Relaxed structures: R-3m BaNiF6(11-20) on R-3m NaRhO2(10-14)

2 cells of BaNiF6(11-20) on 3 of NaRhO2(10-14), with [0001] along [3-2-1-1]; the film is strained by +2.7% and −2.6% in the plane and +0.2% along its normal. The learned potential PET-MAD placed the film on the substrate, for up to three pairs of terminations. DFT then relaxed up to 6 Å on each side of the interface, with the rest of the substrate held and the rest of the film rigid, and the same atoms of each slab alone.

The interface (10 Ba, 60 F, 27 Na, 10 Ni, 54 O and 27 Rh atoms), relaxed in r2SCAN+rVV10:
188
Lattice="3.1108 6.1989 0 -6.2216 6.1989 0 0 0 50.4" pbc="T T F"
O -1.561 1.681 6.647
Na -3.113 6.116 6.611
Na -0.003 6.116 6.611
O -4.672 7.88 6.647
O -1.561 7.879 6.647
Na -3.113 12.315 6.611
Rh -0.007 2.977 6.775
Rh -3.118 9.176 6.775
Rh -0.007 9.176 6.775
O -1.562 4.363 6.864
O 1.549 4.363 6.864
O -1.562 10.562 6.864
O -3.113 3.203 8.762
O -0.002 3.203 8.762
O -3.113 9.402 8.762
Rh -1.559 4.56 8.921
Rh 1.552 4.56 8.921
Na -4.669 7.625 8.916
Na -1.558 7.625 8.916
Na 1.553 7.625 8.916
Rh -1.559 10.759 8.921
O -3.114 5.905 9.046
O -0.003 5.905 9.046
O -3.114 12.104 9.046
O -4.667 4.761 10.998
O -1.556 4.761 10.998
O 1.555 4.761 10.998
Na -0.001 3.026 11.117
Rh -3.112 6.125 11.107
Rh -0.001 6.125 11.107
Na -3.111 9.225 11.117
Na -0.001 9.225 11.117
Rh -3.112 12.323 11.107
O -4.666 7.489 11.233
O -1.555 7.489 11.233
O 1.555 7.489 11.233
O 0 0.134 13.157
O -3.111 6.333 13.157
O 0 6.333 13.157
Na -1.555 4.592 13.293
Na 1.555 4.592 13.293
Rh -4.666 7.692 13.293
Rh -1.555 7.692 13.293
Rh 1.555 7.692 13.293
Na -1.555 10.791 13.293
O 0 2.852 13.428
O -3.111 9.05 13.428
O 0 9.05 13.428
O -1.555 1.695 15.352
O -4.666 7.894 15.352
O -1.555 7.894 15.352
Rh 0 3.054 15.488
Na -3.111 6.153 15.488
Na 0 6.153 15.488
Rh -3.111 9.253 15.488
Rh 0 9.253 15.488
Na -3.111 12.352 15.488
O -1.555 4.413 15.624
O 1.555 4.413 15.624
O -1.555 10.611 15.624
O -3.111 3.256 17.548
O 0 3.256 17.548
O -3.111 9.455 17.548
Rh -1.555 4.615 17.684
Rh 1.555 4.615 17.684
Na -4.666 7.714 17.684
Na -1.555 7.714 17.684
Na 1.555 7.714 17.684
Rh -1.555 10.814 17.684
O -3.111 5.974 17.82
O 0 5.974 17.82
O -3.111 12.173 17.82
O -4.664 4.81 19.747
O -1.553 4.811 19.749
O 1.556 4.811 19.751
Na 0.003 3.075 19.919
Rh -3.109 6.167 19.872
Rh 0.003 6.166 19.874
Na -3.113 9.275 19.915
Na 0.005 9.271 19.915
Rh -3.11 12.364 19.874
O -4.666 7.524 19.99
O -1.554 7.526 19.993
O 1.559 7.522 20.001
O 0.008 0.158 21.904
O -3.108 6.366 21.904
O 0.001 6.363 21.905
Rh -4.666 7.674 22.076
Rh -1.549 7.681 22.074
Rh 1.56 7.671 22.091
Na -4.661 4.643 22.21
Na -1.552 4.647 22.235
O -0.004 2.83 22.333
Na 1.557 4.655 22.292
O -3.118 9.041 22.312
O 0.026 9.029 22.301
O -4.665 7.717 24.057
O -1.552 7.741 24.07
O 1.536 7.735 24.083
Rh -3.108 9.032 24.326
Rh -0.035 9.064 24.339
Rh -0.004 2.825 24.354
O -1.579 10.351 24.449
O -1.548 4.086 24.491
O 1.552 4.105 24.572
Na -3.074 6.046 24.948
Na 0.023 6.078 25.075
Na -3.101 12.187 25.077
F 0.393 2.184 26.244
F -3.132 8.218 26.256
F -0.3 8.841 26.314
F 1.508 6.637 26.647
F -1.52 6.205 26.698
F -5.579 5.911 27.291
Ni -1.785 7.875 27.492
Ni -0.359 1.196 27.762
F -1.143 2.802 28.031
Ba 1.507 4.171 28.066
F -2.197 9.506 28.12
Ba -3.063 4.503 28.294
F -0.473 7.697 28.668
F -2.94 7.019 28.752
F -5.308 7.96 28.856
F 1.947 6.484 29.187
F -0.025 4.756 30.198
F -4.652 4.916 30.294
F -3.761 9.77 30.349
F -2.209 3.428 30.387
F -1.791 8.778 31.443
F -0.233 2.52 31.529
Ni -1.045 4.122 31.549
F -1.874 5.729 31.471
Ba 0.51 7.202 31.52
F 2.823 5.772 31.642
Ba -4.155 7.291 31.558
Ni -2.6 10.379 31.558
F -2.139 3.52 32.788
F -4.583 4.751 32.788
F 0.083 4.751 32.788
F -3.695 9.719 32.788
F -2.915 6.619 33.934
F 1.751 6.619 33.934
F -5.361 7.851 33.935
F -0.695 7.851 33.935
Ni -0.25 1.036 35.178
F -1.031 2.642 35.175
Ba -3.361 4.135 35.178
Ba 1.305 4.135 35.178
F -1.025 5.628 35.177
Ni -1.806 7.235 35.178
F -2.586 8.841 35.175
F -2.581 11.827 35.177
F -2.917 6.619 36.42
F 1.749 6.619 36.42
F -5.361 7.85 36.42
F -0.695 7.85 36.42
F -2.137 3.519 37.566
F -4.584 4.751 37.567
F 0.083 4.751 37.567
F -3.692 9.718 37.566
F -0.239 2.543 38.826
Ni -1.03 4.14 38.804
F -1.82 5.736 38.806
F 2.846 5.736 38.806
Ba -4.141 7.238 38.847
Ba 0.525 7.238 38.847
F -1.794 8.742 38.826
Ni -2.585 10.338 38.804
F -2.137 3.524 40.048
F -3.692 9.723 40.048
F -4.604 4.768 40.057
F 0.063 4.768 40.057
F -2.88 6.603 41.255
F 1.786 6.603 41.255
F -5.362 7.871 41.276
F -0.695 7.871 41.276
Ba -3.359 4.146 42.386
Ba 1.307 4.146 42.386
Ni -0.249 1.045 42.547
F -1.065 2.642 42.545
Ni -1.804 7.244 42.547
F -2.62 8.841 42.545
F -5.653 5.646 42.575
F -0.987 5.646 42.575
F -2.908 6.582 43.748
F 1.758 6.582 43.748
F 0.824 1.717 43.769
F -0.731 7.916 43.769

The strained slab of R-3m BaNiF6(11-20) alone (10 Ba, 60 F and 10 Ni atoms), relaxed in r2SCAN+rVV10:
80
Lattice="3.1108 6.1989 0 -6.2216 6.1989 0 0 0 30.24" pbc="T T F"
F 0.766 1.744 6.571
F -2.944 6.58 6.624
F 1.723 6.58 6.624
F -0.79 7.942 6.571
F -5.661 5.652 7.747
F -0.995 5.652 7.747
Ni -0.269 1.042 7.805
F -1.101 2.628 7.849
Ni -1.825 7.24 7.805
F -2.657 8.826 7.848
Ba -3.386 4.143 7.939
Ba 1.281 4.143 7.939
F -5.362 7.872 9.049
F -0.697 7.872 9.049
F -2.868 6.568 9.102
F 1.798 6.568 9.102
F -2.178 3.533 10.275
F -4.641 4.769 10.26
F 0.025 4.769 10.261
F -3.733 9.732 10.275
F -0.271 2.546 11.484
Ni -1.062 4.138 11.513
F -1.849 5.728 11.536
F 2.817 5.728 11.536
Ba -4.168 7.234 11.461
Ba 0.498 7.234 11.461
F -1.827 8.745 11.484
Ni -2.617 10.336 11.513
F -2.164 3.508 12.745
F -4.608 4.739 12.745
F 0.058 4.739 12.745
F -3.719 9.707 12.745
F -2.94 6.607 13.891
F 1.727 6.607 13.891
F -5.386 7.839 13.892
F -0.72 7.839 13.892
Ni -0.275 1.024 15.135
F -1.056 2.63 15.133
Ba -3.386 4.123 15.135
Ba 1.28 4.123 15.135
F -1.05 5.616 15.134
Ni -1.831 7.223 15.135
F -2.611 8.829 15.133
F -2.606 11.815 15.134
F -2.942 6.607 16.377
F 1.724 6.607 16.377
F -5.386 7.838 16.377
F -0.719 7.838 16.377
F -2.162 3.507 17.523
F -4.609 4.739 17.524
F 0.058 4.739 17.524
F -3.717 9.706 17.523
F -0.264 2.531 18.783
Ni -1.055 4.128 18.761
F -1.845 5.724 18.763
F 2.821 5.724 18.763
Ba -4.166 7.226 18.804
Ba 0.5 7.226 18.804
F -1.819 8.73 18.783
Ni -2.61 10.326 18.761
F -2.162 3.512 20.005
F -4.628 4.756 20.015
F 0.038 4.756 20.015
F -3.717 9.711 20.005
F -2.905 6.591 21.212
F 1.761 6.591 21.212
F -5.386 7.859 21.233
F -0.72 7.859 21.233
Ba -3.384 4.134 22.343
Ba 1.282 4.134 22.343
Ni -0.273 1.033 22.504
F -1.09 2.631 22.502
F -1.012 5.634 22.532
Ni -1.829 7.232 22.504
F -2.645 8.829 22.502
F -2.567 11.833 22.532
F 0.8 1.705 23.726
F -2.933 6.571 23.705
F 1.733 6.571 23.705
F -0.756 7.904 23.726
